Relaxed structures from a DFT study of an O vacancy near the interface of amorphous HfO2 on amorphous In2O3

They can include metastable forms and reference structures, such as a clean host or a free molecule. Learned potentials proposed many of the starting structures, and made any amorphous part.

A reaction's end (H2Hf40In52O157), relaxed in r2SCAN:
251
Lattice="11 0 0 0 11 0 0 0 26.2338" pbc="T T T"
O 10.852 9.472 -0.002
O 9.492 7.106 0.24
Hf 7.69 8.124 0.24
O 5.81 9.447 0.234
Hf 5.572 5.467 0.348
O 0.002 4.556 0.405
O 3.881 6.441 0.498
In 9.813 0.227 0.637
O 1.044 0.813 0.556
In 1.795 5.695 0.633
O 7.715 0.842 0.716
O 2.718 3.673 0.973
O 2.783 9.675 1.092
In 5.725 0.32 1.399
In 0.76 2.895 1.421
In 4.291 8.274 1.436
O 3.775 1.26 1.584
O 6.479 7.145 1.613
O 8.659 9.31 1.658
O 9.887 1.978 1.882
In 10.732 8.326 1.92
In 7.925 2.893 2.063
O 5.581 4.58 2.105
O 1.543 7.274 2.086
In 2.127 0.138 2.463
O 6.112 1.998 2.62
In 4.196 3.04 2.712
O 1.037 4.762 2.88
O 8.278 4.795 2.908
O 0.196 10.183 3.052
O 5.629 10.131 3.204
O 1.367 1.944 3.275
O 4.275 7.458 3.391
In 7.511 9.189 3.363
In 6.507 5.926 3.454
In 10.156 5.319 3.607
O 10.064 7.448 3.748
In 2.372 6.424 3.806
In 10.274 1.415 3.921
O 8.248 2.049 4.09
O 3.517 4.479 4.177
O 7.18 7.565 4.503
O 2.692 10.534 4.485
In 6.358 0.944 4.572
O 4.371 1.958 4.644
In 1.596 3.58 4.661
O 10.453 3.414 4.753
In 4.251 9.014 4.848
O 7.95 10.475 4.912
In 0.804 9.563 5.03
O 2.259 8.027 5.293
O 6.44 4.964 5.39
In 8.322 3.557 5.581
O 1.314 5.563 5.57
O 10.745 0.455 5.693
O 9.243 5.474 5.665
In 8.982 7.507 5.658
In 4.819 3.67 5.819
In 3.233 0.819 6.141
O 6.711 2.357 6.242
O 5.122 10.633 6.153
O 1.876 2.524 6.443
O 10.396 8.869 6.489
O 4.639 7.852 6.627
In 9.029 10.532 6.667
In 10.804 4.922 6.986
In 2.667 6.706 7.004
In 6.046 6.287 7.111
O 7.585 7.856 7.199
O 4.211 5.138 7.259
O 9.691 3.084 7.431
In 0.376 1.55 7.537
O 4.249 2.272 7.473
O 1.914 10.835 7.638
In 6.046 1.317 7.893
In 5.751 9.28 7.854
O 1.595 4.99 8.146
O 7.444 10.714 8.077
O 10.134 6.45 8.279
O 10.175 0.072 8.416
In 2.999 3.565 8.51
O 7.334 5.112 8.565
O 1.793 7.676 8.644
In 0.44 9.247 8.575
O 4.754 10.893 9.037
In 8.31 7.112 9.059
O 5.908 7.595 9.126
In 8.762 3.464 9.326
O 1.578 2.108 9.389
In 2.714 0.266 9.627
O 6.689 2.33 9.628
In 0.725 6.067 9.696
O 9.605 8.818 9.687
O 10.469 4.381 10.045
In 8.674 10.779 9.973
In 6.077 4.438 10.121
O 4.089 4.084 10.19
O 1.375 9.945 10.545
O 9.422 1.766 10.653
In 5.657 0.774 10.866
O 6.792 10.004 10.864
In 0.441 2.869 11.06
In 5.817 7.989 11.146
O 7.945 7.233 11.174
O 7.865 4.234 11.275
O 3.678 0.883 11.444
O 1.714 4.711 11.499
O 0.529 7.142 11.477
O 5.74 5.818 11.734
In 9.719 8.24 11.746
In 3.683 5.264 11.938
O 3.736 7.469 11.888
In 2.025 8.629 12.019
O 9.09 10.265 12.109
In 8.342 2.566 12.369
O 6.741 1.231 12.569
O 1.059 1.614 12.764
In 7.665 5.77 12.76
O 10.271 3.653 12.867
In 0.254 5.467 12.874
In 3.164 1.975 13.108
O 5.953 8.743 13.142
In 10.639 0.048 13.185
O 4.477 3.523 13.183
O 0.194 9.026 13.314
In 7.286 10.325 13.268
O 9.484 6.77 13.369
O 3.108 9.108 13.882
O 9.299 1.6 14.009
O 7.277 3.763 14.148
O 3.903 5.87 14.153
O 1.596 3.959 14.25
Hf 4.599 7.815 14.301
O 6.499 6.284 14.49
Hf 0.159 2.67 14.614
O 0.736 6.395 14.694
O 3.692 0.79 14.815
Hf 5.353 4.397 14.781
O 8.671 9.268 14.88
Hf 10.345 7.913 14.982
O 0.458 0.544 15.105
O 6.992 0.522 15.204
In 2.137 10.365 15.179
Hf 8.036 2.4 15.538
Hf 2.356 5.482 15.532
O 9.749 3.754 15.657
O 0.986 8.717 15.832
O 5.7 8.414 15.876
O 3.581 3.841 15.965
Hf 5.106 0.95 16.246
O 5.95 2.77 16.207
O 9.11 6.614 16.184
O 3.189 7.285 16.229
Hf 7.014 7.018 16.422
H 4.497 9.415 16.539
O 9.189 1.099 16.622
O 0.941 2.432 16.587
Hf 8.191 10.324 16.58
O 5.659 5.459 16.669
H 3.929 9.899 16.782
O 10.153 9.823 17.197
Hf 9.37 4.874 17.274
Hf 0.097 0.74 17.43
O 8.015 3.396 17.432
O 1.678 5.072 17.377
Hf 2.052 8.303 17.486
O 1.808 10.448 17.503
O 6.243 10.802 17.473
O 7.812 8.525 17.637
O 3.783 1.244 17.693
Hf 2.557 3.143 17.652
Hf 6.235 4.152 18.015
O 0.391 7.386 18.142
O 7.589 5.776 18.228
O 4.396 3.565 18.547
O 10.541 4.453 18.788
O 1.484 1.6 18.941
Hf 9.852 8.697 18.887
O 8.388 10.462 18.877
O 10.078 1.538 19.074
Hf 6.525 9.696 19.119
O 3.002 9.074 19.188
O 5.785 7.851 19.279
Hf 2.939 0.151 19.352
Hf 1.105 5.793 19.425
O 2.988 6.454 19.395
O 2.099 3.882 19.627
O 8.913 7.322 19.94
O 4.915 10.637 19.944
Hf 0.21 2.909 20.134
O 6.122 4.508 20.096
Hf 7.078 6.448 20.269
O 10.52 9.95 20.25
Hf 8.888 0.647 20.467
Hf 4.098 3.623 20.531
Hf 3.958 7.725 20.46
O 7.16 1.809 20.59
O 0.419 7.43 20.642
O 3.679 1.675 20.745
O 7.145 10.221 21.071
O 0.25 4.899 21.18
O 8.424 5.147 21.243
O 1.926 10.746 21.201
O 9.546 2.515 21.347
O 5.409 6.755 21.477
Hf 5.618 0.747 21.583
Hf 0.839 9.1 21.748
Hf 7.432 3.51 21.828
O 3.19 4.732 21.917
Hf 9.847 6.546 21.871
O 1.071 2.461 21.969
O 2.735 8.058 22.009
O 7.76 7.571 22.053
O 5.354 2.839 22.151
O 9.287 0.132 22.384
O 9.98 8.54 22.639
O 4.22 10.92 22.733
Hf 2.439 1.052 22.823
Hf 8.015 9.562 22.907
Hf 1.297 4.434 23.014
O 6.412 4.832 23.109
O 0.648 6.462 23.171
Hf 10.196 1.798 23.306
Hf 6.408 6.838 23.413
O 6.746 0.334 23.491
O 8.165 2.778 23.505
Hf 4.403 4.404 23.603
O 6.117 8.861 23.624
O 0.776 0.594 23.804
O 2.971 2.824 23.777
O 1.132 9.033 23.823
O 9.232 6.268 23.895
O 4.503 6.45 23.931
O 10.73 3.667 23.994
Hf 2.577 7.301 24.008
O 2.49 5.212 24.467
Hf 4.992 10.3 24.56
Hf 10.448 7.874 24.698
O 8.544 8.998 24.804
O 3.107 0.443 24.859
O 3.49 8.916 24.89
O 9.34 1.13 25.021
Hf 7.409 1.791 25.127
In 9.395 4.792 25.388
O 6.871 6.539 25.396
O 4.994 3.881 25.467
O 5.468 1.123 25.58
O 1.246 7.324 25.602
Hf 1.763 10.098 25.578
In 3.546 2.245 25.876
O 7.824 3.6 26.179

A reaction's end (H2Hf40In52O157), relaxed in r2SCAN:
251
Lattice="11 0 0 0 11 0 0 0 26.2338" pbc="T T T"
O 10.853 9.468 0.001
O 9.494 7.102 0.243
Hf 7.692 8.12 0.244
O 5.811 9.442 0.239
O 0.004 4.55 0.408
Hf 5.58 5.46 0.352
O 3.887 6.432 0.499
In 9.814 0.222 0.642
O 1.044 0.808 0.559
In 1.8 5.687 0.63
O 7.716 0.838 0.72
O 2.72 3.667 0.976
O 2.783 9.671 1.095
In 5.726 0.314 1.404
In 0.761 2.89 1.426
In 4.289 8.266 1.434
O 3.777 1.255 1.588
O 6.484 7.136 1.614
O 8.661 9.307 1.661
O 9.888 1.974 1.888
In 10.736 8.319 1.922
In 7.926 2.889 2.067
O 5.585 4.573 2.11
O 1.548 7.266 2.084
In 2.128 0.133 2.467
O 6.114 1.992 2.624
In 4.199 3.035 2.716
O 1.037 4.755 2.883
O 8.281 4.791 2.91
O 0.199 10.176 3.053
O 5.633 10.129 3.211
O 1.368 1.939 3.279
O 4.279 7.454 3.391
In 7.515 9.188 3.367
In 6.509 5.923 3.457
In 10.159 5.315 3.61
In 2.376 6.418 3.806
O 10.07 7.444 3.751
In 10.275 1.414 3.928
O 8.25 2.048 4.096
O 3.52 4.476 4.179
O 7.184 7.562 4.505
O 2.694 10.53 4.489
In 6.36 0.941 4.577
O 4.373 1.955 4.648
In 1.599 3.575 4.664
O 10.456 3.412 4.763
In 4.254 9.011 4.848
O 7.954 10.473 4.916
In 0.806 9.558 5.031
O 2.261 8.022 5.292
O 6.442 4.961 5.394
In 8.322 3.555 5.587
O 1.318 5.56 5.571
O 10.748 0.45 5.696
O 9.244 5.471 5.666
In 8.985 7.504 5.661
In 4.821 3.666 5.823
In 3.235 0.815 6.145
O 6.712 2.355 6.247
O 5.124 10.63 6.157
O 1.879 2.52 6.446
O 10.399 8.865 6.493
O 4.641 7.85 6.628
In 9.031 10.527 6.672
In 10.806 4.917 6.984
In 2.668 6.703 7.004
In 6.048 6.285 7.114
O 7.587 7.854 7.201
O 4.212 5.136 7.261
O 9.693 3.081 7.437
In 0.378 1.547 7.54
O 4.25 2.269 7.477
O 1.917 10.833 7.643
In 6.048 1.315 7.899
In 5.751 9.279 7.857
O 1.595 4.985 8.148
O 7.445 10.711 8.082
O 10.133 6.441 8.28
O 10.177 0.07 8.42
In 3.001 3.563 8.514
O 7.335 5.11 8.568
O 1.794 7.672 8.643
In 0.445 9.247 8.578
O 4.756 10.892 9.044
In 8.312 7.11 9.06
O 5.91 7.595 9.129
In 8.767 3.465 9.332
O 1.579 2.106 9.392
In 2.716 0.266 9.633
O 6.691 2.328 9.634
In 0.725 6.064 9.695
O 9.608 8.815 9.688
In 8.675 10.777 9.977
In 6.08 4.435 10.123
O 10.471 4.381 10.058
O 4.092 4.082 10.192
O 1.38 9.941 10.546
O 9.424 1.763 10.657
In 5.657 0.776 10.873
O 6.793 10.004 10.87
In 0.444 2.862 11.065
In 5.819 7.989 11.149
O 7.948 7.232 11.176
O 7.867 4.232 11.28
O 3.678 0.89 11.45
O 1.719 4.703 11.504
O 0.533 7.137 11.477
O 5.742 5.817 11.734
In 9.723 8.236 11.746
In 3.688 5.261 11.941
O 3.739 7.466 11.891
In 2.028 8.625 12.022
O 9.092 10.26 12.112
In 8.346 2.563 12.374
O 6.745 1.229 12.575
O 1.058 1.605 12.768
In 7.666 5.769 12.761
O 10.274 3.647 12.874
In 0.256 5.461 12.871
In 3.161 1.98 13.117
O 5.957 8.738 13.146
In 10.639 0.04 13.192
O 4.485 3.52 13.184
O 0.197 9.018 13.315
In 7.287 10.322 13.27
O 9.488 6.765 13.368
O 3.111 9.105 13.885
O 9.301 1.594 14.014
O 7.282 3.757 14.153
O 3.907 5.864 14.156
O 1.608 3.943 14.251
Hf 4.601 7.81 14.305
O 6.502 6.278 14.493
Hf 0.162 2.662 14.618
O 0.739 6.381 14.695
O 3.695 0.788 14.819
Hf 5.359 4.391 14.784
O 8.68 9.262 14.886
Hf 10.347 7.902 14.981
O 0.46 0.538 15.11
O 6.996 0.513 15.209
In 2.141 10.361 15.181
Hf 8.039 2.392 15.542
Hf 2.361 5.473 15.532
O 9.753 3.746 15.661
O 0.985 8.712 15.831
O 5.703 8.409 15.879
O 3.586 3.834 15.969
Hf 5.11 0.943 16.249
O 5.954 2.763 16.211
O 9.111 6.606 16.184
O 3.19 7.28 16.228
Hf 7.016 7.013 16.427
H 4.503 9.415 16.546
O 9.193 1.093 16.626
O 0.946 2.426 16.591
Hf 8.198 10.317 16.586
O 5.663 5.453 16.673
H 3.934 9.899 16.788
O 10.16 9.82 17.21
Hf 9.373 4.868 17.276
Hf 0.1 0.735 17.435
O 8.019 3.389 17.436
O 1.684 5.067 17.38
Hf 2.051 8.297 17.483
O 1.813 10.443 17.502
O 6.249 10.797 17.478
O 7.817 8.519 17.639
O 3.788 1.238 17.697
Hf 2.562 3.137 17.655
Hf 6.239 4.146 18.019
O 0.392 7.377 18.141
O 7.593 5.77 18.232
O 4.4 3.56 18.55
O 10.544 4.447 18.79
O 1.487 1.592 18.945
Hf 9.863 8.691 18.898
O 8.392 10.455 18.884
O 10.08 1.535 19.078
Hf 6.53 9.688 19.122
O 3.001 9.068 19.187
O 5.787 7.843 19.278
Hf 2.943 0.145 19.353
Hf 1.107 5.787 19.426
O 2.991 6.448 19.4
O 2.102 3.876 19.629
O 8.908 7.324 19.945
O 4.917 10.625 19.949
Hf 0.212 2.904 20.137
O 6.124 4.503 20.1
Hf 7.078 6.443 20.273
O 10.524 9.951 20.258
Hf 8.892 0.642 20.472
Hf 4.101 3.618 20.534
Hf 3.959 7.723 20.46
O 7.162 1.804 20.595
O 0.413 7.432 20.636
O 3.685 1.668 20.746
O 7.147 10.216 21.076
O 0.253 4.896 21.181
O 8.427 5.143 21.245
O 1.931 10.742 21.204
O 9.549 2.511 21.352
O 5.409 6.754 21.479
Hf 5.62 0.741 21.585
Hf 7.435 3.506 21.832
Hf 0.842 9.096 21.752
O 3.192 4.726 21.92
Hf 9.848 6.543 21.874
O 1.074 2.457 21.971
O 2.736 8.055 22.009
O 7.762 7.564 22.06
O 5.356 2.834 22.155
O 9.288 0.129 22.39
O 9.982 8.536 22.642
O 4.222 10.917 22.737
Hf 2.441 1.048 22.826
Hf 8.016 9.558 22.912
Hf 1.299 4.431 23.015
O 6.413 4.829 23.11
O 0.656 6.46 23.165
Hf 10.198 1.794 23.311
Hf 6.404 6.835 23.416
O 6.748 0.33 23.496
O 8.166 2.775 23.51
Hf 4.405 4.398 23.606
O 6.117 8.858 23.627
O 0.778 0.591 23.807
O 2.974 2.819 23.78
O 1.134 9.03 23.826
O 9.242 6.263 23.898
O 4.501 6.445 23.931
O 10.733 3.665 23.996
Hf 2.577 7.297 24.008
O 2.49 5.207 24.471
Hf 4.992 10.296 24.564
Hf 10.45 7.872 24.702
O 8.545 8.994 24.808
O 3.109 0.439 24.863
O 3.491 8.911 24.893
O 9.342 1.129 25.026
Hf 7.41 1.787 25.131
In 9.397 4.788 25.392
O 6.873 6.534 25.396
O 4.997 3.876 25.469
O 5.469 1.118 25.585
O 1.247 7.319 25.602
Hf 1.764 10.094 25.581
In 3.548 2.24 25.88
O 7.823 3.599 26.183

A reaction's end (H2Hf40In52O157), relaxed in r2SCAN:
251
Lattice="11 0 0 0 11 0 0 0 26.2338" pbc="T T T"
O 10.876 9.484 0.015
Hf 7.711 8.132 0.221
Hf 5.608 5.447 0.338
O 9.519 7.143 0.276
O 5.825 9.452 0.272
O 10.989 4.564 0.417
O 3.913 6.414 0.525
In 9.827 0.224 0.635
O 1.062 0.821 0.57
In 1.817 5.682 0.552
O 7.722 0.866 0.747
O 2.718 3.666 0.991
O 2.788 9.661 1.115
In 5.722 0.325 1.404
In 0.761 2.901 1.425
In 4.303 8.263 1.402
O 3.775 1.258 1.599
O 6.519 7.152 1.647
O 8.662 9.333 1.674
O 9.902 1.971 1.897
In 10.726 8.302 1.897
In 7.923 2.848 2.055
O 5.59 4.575 2.117
O 1.52 7.222 2.068
In 2.121 0.133 2.456
O 6.098 1.993 2.654
In 4.188 3.046 2.706
O 1.019 4.727 2.902
O 8.262 4.7 3.045
O 0.203 10.158 3.067
O 5.628 10.144 3.24
O 1.37 1.931 3.294
In 7.492 9.155 3.344
O 4.259 7.476 3.384
In 6.505 5.915 3.457
In 10.162 5.311 3.625
O 10.042 7.434 3.746
In 2.365 6.408 3.779
In 10.287 1.399 3.921
O 8.249 1.966 4.095
O 3.503 4.485 4.178
O 7.169 7.549 4.511
O 2.68 10.53 4.503
In 6.341 0.917 4.578
O 4.342 1.967 4.654
In 1.577 3.577 4.67
O 10.432 3.391 4.766
In 4.24 9.018 4.844
O 7.907 10.403 4.945
In 0.796 9.551 5.035
O 2.247 8.011 5.273
O 6.419 4.973 5.408
In 8.297 3.553 5.509
O 1.268 5.561 5.561
O 10.721 0.433 5.695
O 9.235 5.46 5.682
In 8.971 7.49 5.656
In 4.804 3.677 5.818
In 3.204 0.831 6.141
O 6.691 2.355 6.227
O 5.101 10.654 6.167
O 1.836 2.52 6.447
O 10.38 8.859 6.477
O 4.628 7.88 6.627
In 9.002 10.513 6.672
In 10.764 4.897 7.022
In 2.628 6.697 6.983
In 6.026 6.301 7.134
O 4.184 5.161 7.228
O 7.595 7.852 7.193
O 9.635 3.054 7.409
In 0.334 1.541 7.535
O 4.217 2.295 7.468
O 1.887 10.847 7.617
In 6.005 1.317 7.879
In 5.732 9.288 7.878
O 1.585 4.993 8.121
O 7.41 10.722 8.07
O 10.116 6.452 8.287
O 10.131 0.061 8.408
In 2.969 3.568 8.531
O 7.294 5.094 8.563
O 1.728 7.669 8.583
In 0.39 9.236 8.591
O 4.707 10.903 9.013
In 8.294 7.102 9.071
O 5.932 7.579 9.091
In 8.701 3.433 9.315
O 1.524 2.113 9.359
In 2.671 0.288 9.615
O 6.635 2.32 9.611
In 0.725 6.037 9.703
O 9.565 8.828 9.7
O 10.469 4.312 9.909
In 8.618 10.758 10.011
O 4.061 4.145 10.164
In 6.053 4.434 10.156
O 1.357 9.933 10.474
O 9.34 1.748 10.621
O 6.698 9.968 10.805
In 5.598 0.759 10.877
In 0.363 2.856 11.057
In 5.747 7.943 11.135
O 7.94 7.204 11.159
O 7.858 4.216 11.25
O 3.619 1.056 11.359
O 0.461 7.124 11.44
O 3.618 7.431 11.367
O 1.684 4.711 11.468
O 5.747 5.828 11.732
In 9.666 8.236 11.791
In 3.664 5.363 11.931
In 1.996 8.572 11.932
O 9.01 10.258 12.131
In 8.303 2.553 12.392
O 6.721 1.178 12.541
O 0.975 1.593 12.707
O 10.245 3.663 12.822
In 7.663 5.77 12.779
In 0.243 5.466 12.9
In 3.043 2.194 13.027
O 4.466 3.649 13.114
O 6.001 8.575 13.141
O 0.166 9.006 13.267
In 7.192 10.277 13.339
In 10.564 10.999 13.287
O 9.485 6.754 13.392
O 3.093 9.021 13.666
O 9.323 1.6 13.996
O 7.277 3.702 14.09
O 3.977 6.024 14.133
O 1.61 3.956 14.193
Hf 0.17 2.65 14.612
O 6.617 6.207 14.572
Hf 4.664 8.002 14.563
O 3.524 1.091 14.698
O 0.791 6.443 14.659
Hf 5.372 4.399 14.779
O 8.692 9.25 14.857
H 5.046 10.175 14.854
Hf 10.398 7.947 15.032
In 2.301 10.373 15.015
O 0.54 0.527 15.11
O 7.07 0.521 15.175
Hf 8.009 2.363 15.546
Hf 2.415 5.551 15.516
O 9.755 3.74 15.618
O 1.033 8.814 15.792
O 3.603 3.916 15.93
Hf 5.02 0.745 16.061
O 5.933 2.684 16.147
O 5.841 8.3 16.111
O 3.241 7.31 16.223
O 9.255 6.593 16.254
H 3.447 9.877 16.416
Hf 7.124 6.917 16.488
O 9.192 1.062 16.604
O 0.928 2.453 16.576
Hf 8.178 10.29 16.577
O 5.703 5.391 16.703
O 10.121 9.782 17.143
Hf 9.428 4.812 17.274
Hf 0.094 0.751 17.434
O 8.045 3.338 17.422
O 1.711 5.098 17.353
Hf 2.149 8.466 17.443
O 6.194 10.71 17.393
O 3.687 1.172 17.573
Hf 2.584 3.134 17.615
O 7.921 8.474 17.719
O 1.527 10.392 17.95
Hf 6.25 4.048 18.001
O 7.652 5.692 18.244
O 0.522 7.466 18.163
O 4.422 3.442 18.545
O 10.597 4.45 18.796
Hf 9.888 8.676 18.842
O 8.348 10.529 18.843
O 1.522 1.697 18.936
O 10.108 1.537 19.087
O 3.238 9.059 19.14
Hf 6.512 9.718 19.086
Hf 2.952 0.177 19.315
Hf 1.172 5.827 19.394
O 5.868 7.85 19.357
O 3.094 6.351 19.503
O 2.139 3.917 19.62
O 9.034 7.226 19.934
O 4.969 10.775 19.896
Hf 0.251 2.925 20.133
O 6.139 4.49 20.078
Hf 7.144 6.423 20.234
O 10.423 9.916 20.301
Hf 8.918 0.626 20.465
Hf 4.095 3.659 20.518
Hf 4.021 7.695 20.484
O 7.192 1.821 20.621
O 0.504 7.438 20.672
O 3.661 1.713 20.796
O 7.147 10.23 21.081
O 0.287 4.915 21.185
O 1.928 10.746 21.182
O 8.438 5.138 21.298
O 9.581 2.501 21.36
O 5.465 6.678 21.498
Hf 5.625 0.781 21.554
Hf 0.841 9.118 21.743
Hf 7.451 3.505 21.851
Hf 9.895 6.543 21.852
O 1.095 2.473 21.987
O 3.197 4.727 21.966
O 7.795 7.585 22.028
O 2.788 8.078 22.027
O 5.369 2.864 22.161
O 9.293 0.135 22.414
O 10.005 8.529 22.66
O 4.254 10.915 22.73
Hf 2.469 1.054 22.799
Hf 8.034 9.555 22.89
Hf 1.321 4.44 23.018
O 6.453 4.798 23.196
O 0.665 6.458 23.204
Hf 10.23 1.787 23.298
Hf 6.452 6.816 23.385
O 6.773 0.332 23.537
O 8.204 2.789 23.536
Hf 4.434 4.391 23.611
O 6.151 8.841 23.653
O 0.807 0.584 23.796
O 2.993 2.812 23.806
O 1.161 9.032 23.821
O 9.239 6.27 23.913
O 4.537 6.437 23.947
O 10.762 3.654 24.011
Hf 2.616 7.306 23.99
O 2.497 5.217 24.509
Hf 5.02 10.304 24.545
Hf 10.471 7.866 24.693
O 8.576 9.01 24.813
O 3.13 0.423 24.863
O 3.524 8.902 24.917
O 9.364 1.139 25.042
Hf 7.427 1.766 25.114
In 9.402 4.735 25.339
O 6.885 6.554 25.413
O 4.986 3.869 25.5
O 5.478 1.119 25.603
O 1.284 7.366 25.607
Hf 1.786 10.076 25.565
In 3.54 2.232 25.875
O 7.817 3.61 26.205

A reaction's end (Hf40In52O157), relaxed in r2SCAN:
249
Lattice="11 0 0 0 11 0 0 0 26.2338" pbc="T T T"
O 9.496 7.11 0.244
Hf 7.692 8.123 0.237
O 5.813 9.446 0.227
Hf 5.565 5.469 0.343
O 0.001 4.553 0.401
O 1.048 0.81 0.547
O 3.876 6.442 0.5
In 9.816 0.222 0.632
In 1.792 5.694 0.641
O 7.718 0.838 0.711
O 2.719 3.67 0.967
O 2.788 9.673 1.087
In 5.726 0.318 1.392
In 0.762 2.891 1.414
In 4.297 8.274 1.439
O 3.777 1.258 1.577
O 6.473 7.149 1.612
O 8.659 9.311 1.656
O 9.89 1.974 1.875
In 10.729 8.326 1.919
In 7.928 2.889 2.057
O 5.58 4.58 2.1
O 1.541 7.278 2.089
In 2.13 0.135 2.458
O 6.113 1.996 2.614
In 4.196 3.038 2.706
O 1.039 4.764 2.873
O 8.278 4.79 2.906
O 0.196 10.184 3.049
O 5.628 10.128 3.196
O 1.371 1.943 3.268
O 4.275 7.457 3.394
In 7.509 9.186 3.36
In 6.507 5.924 3.45
In 10.157 5.32 3.603
O 10.061 7.447 3.746
In 2.372 6.425 3.807
In 10.277 1.412 3.914
O 8.25 2.043 4.084
O 3.517 4.477 4.173
O 7.18 7.562 4.5
O 2.692 10.533 4.481
In 6.358 0.943 4.566
O 4.373 1.957 4.639
O 10.452 3.412 4.741
In 1.594 3.58 4.656
In 4.251 9.013 4.85
O 7.946 10.471 4.911
In 0.805 9.564 5.029
O 2.259 8.027 5.294
O 6.441 4.963 5.387
In 8.325 3.554 5.573
O 1.312 5.562 5.566
O 10.745 0.455 5.689
O 9.245 5.472 5.662
In 8.981 7.505 5.657
In 4.82 3.669 5.815
In 3.234 0.819 6.136
O 5.122 10.632 6.15
O 6.714 2.356 6.236
O 1.877 2.524 6.437
O 10.394 8.87 6.486
O 4.639 7.851 6.631
In 9.028 10.533 6.664
In 10.803 4.927 6.989
In 2.667 6.707 7.003
In 6.049 6.285 7.109
O 7.583 7.856 7.195
O 4.213 5.139 7.256
O 9.693 3.085 7.424
In 0.379 1.551 7.534
O 4.25 2.274 7.469
O 1.915 10.836 7.633
In 6.047 1.319 7.889
In 5.753 9.279 7.856
O 1.599 4.994 8.144
O 7.445 10.715 8.078
O 10.125 6.452 8.283
O 10.175 0.075 8.411
In 3.005 3.57 8.512
O 7.331 5.114 8.566
O 1.786 7.68 8.636
In 0.435 9.251 8.574
O 4.758 10.895 9.035
In 8.299 7.119 9.065
O 5.925 7.601 9.135
In 8.764 3.468 9.32
O 1.586 2.108 9.385
In 2.717 0.264 9.623
O 6.692 2.332 9.626
In 0.725 6.072 9.693
O 9.599 8.823 9.687
O 10.478 4.376 10.03
In 8.676 10.784 9.972
In 6.08 4.441 10.127
O 4.093 4.081 10.196
O 1.369 9.953 10.542
O 9.427 1.767 10.648
In 5.663 0.778 10.863
O 6.795 10.008 10.878
In 0.453 2.873 11.055
O 7.937 7.243 11.186
In 5.8 7.991 11.161
O 7.874 4.241 11.269
O 3.685 0.872 11.444
O 1.715 4.72 11.491
O 0.52 7.148 11.471
O 5.742 5.813 11.749
In 9.715 8.246 11.746
O 3.72 7.466 11.803
In 3.682 5.278 11.937
In 2.028 8.627 12.008
O 9.096 10.273 12.111
In 8.352 2.571 12.362
O 6.742 1.244 12.572
O 1.074 1.621 12.765
In 7.666 5.773 12.766
O 10.281 3.655 12.857
In 0.256 5.472 12.866
In 3.184 1.954 13.114
In 10.65 0.053 13.181
O 4.467 3.528 13.198
O 5.934 8.764 13.161
O 0.197 9.031 13.317
In 7.286 10.332 13.259
O 9.485 6.767 13.366
O 3.101 9.086 13.873
O 9.311 1.611 14.004
O 7.286 3.792 14.141
O 3.914 5.9 14.161
O 1.599 3.977 14.251
Hf 4.623 7.846 14.38
O 6.502 6.314 14.503
Hf 0.173 2.676 14.607
O 0.746 6.404 14.678
O 3.71 0.742 14.821
Hf 5.356 4.421 14.779
O 8.674 9.278 14.891
Hf 10.342 7.909 14.974
O 0.476 0.543 15.102
O 7.011 0.551 15.208
In 2.132 10.325 15.182
Hf 8.052 2.422 15.529
Hf 2.36 5.497 15.523
O 9.763 3.768 15.65
O 5.704 8.432 15.935
O 0.966 8.691 15.859
O 3.586 3.854 15.96
Hf 5.12 0.975 16.229
O 5.963 2.793 16.2
O 9.118 6.624 16.188
O 3.197 7.315 16.239
Hf 7.013 7.035 16.436
O 9.206 1.114 16.611
O 0.952 2.441 16.577
Hf 8.19 10.346 16.576
O 5.661 5.47 16.674
O 10.167 9.854 17.208
Hf 9.382 4.884 17.271
Hf 0.114 0.739 17.413
O 8.027 3.406 17.427
O 1.679 5.088 17.368
O 6.178 10.748 17.426
Hf 2.05 8.282 17.513
O 1.885 10.429 17.454
Hf 2.565 3.154 17.643
O 3.803 1.26 17.682
O 7.85 8.531 17.653
Hf 6.245 4.16 18.013
O 7.597 5.781 18.232
O 0.366 7.384 18.164
O 4.401 3.58 18.544
O 10.547 4.444 18.786
O 8.349 10.51 18.843
O 1.499 1.587 18.92
Hf 9.82 8.691 18.862
O 10.095 1.525 19.065
Hf 6.508 9.698 19.1
O 3.045 9.08 19.176
Hf 2.968 0.154 19.332
O 5.801 7.846 19.287
Hf 1.096 5.79 19.434
O 2.969 6.481 19.364
O 2.103 3.881 19.619
O 8.936 7.3 19.949
O 4.93 10.661 19.938
Hf 0.219 2.897 20.125
O 6.132 4.503 20.096
O 10.487 9.93 20.242
Hf 7.09 6.444 20.273
Hf 8.893 0.64 20.455
Hf 4.105 3.618 20.529
Hf 3.961 7.715 20.46
O 7.165 1.807 20.589
O 3.677 1.675 20.744
O 0.445 7.415 20.669
O 7.153 10.21 21.058
O 0.252 4.886 21.181
O 8.431 5.138 21.25
O 1.926 10.738 21.176
O 9.555 2.503 21.337
O 5.41 6.743 21.476
Hf 5.632 0.745 21.586
Hf 0.835 9.1 21.745
Hf 7.437 3.505 21.827
O 3.196 4.733 21.907
Hf 9.856 6.537 21.875
O 1.077 2.452 21.959
O 2.742 8.056 22.008
O 7.763 7.563 22.051
O 5.358 2.834 22.151
O 9.289 0.124 22.377
O 9.982 8.532 22.641
O 4.223 10.91 22.722
Hf 2.446 1.043 22.806
Hf 8.019 9.553 22.898
Hf 1.303 4.422 23.012
O 6.417 4.825 23.111
O 0.647 6.444 23.182
Hf 10.201 1.784 23.297
Hf 6.412 6.831 23.413
O 6.749 0.329 23.481
O 8.173 2.771 23.501
Hf 4.406 4.398 23.599
O 6.119 8.856 23.616
O 0.781 0.577 23.784
O 2.972 2.817 23.765
O 1.135 9.02 23.819
O 9.229 6.261 23.898
O 4.508 6.444 23.934
O 10.738 3.652 23.991
Hf 2.579 7.292 24.006
O 2.498 5.203 24.461
Hf 4.992 10.292 24.553
Hf 10.45 7.866 24.701
O 3.11 0.438 24.848
O 8.543 8.991 24.799
O 3.492 8.911 24.885
O 9.345 1.119 25.012
Hf 7.414 1.783 25.122
In 9.399 4.774 25.375
O 6.871 6.535 25.398
O 4.993 3.878 25.464
O 5.471 1.119 25.571
O 1.252 7.32 25.603
Hf 1.767 10.091 25.571
In 3.545 2.239 25.869
O 7.829 3.588 26.173
O 10.856 9.47 26.227
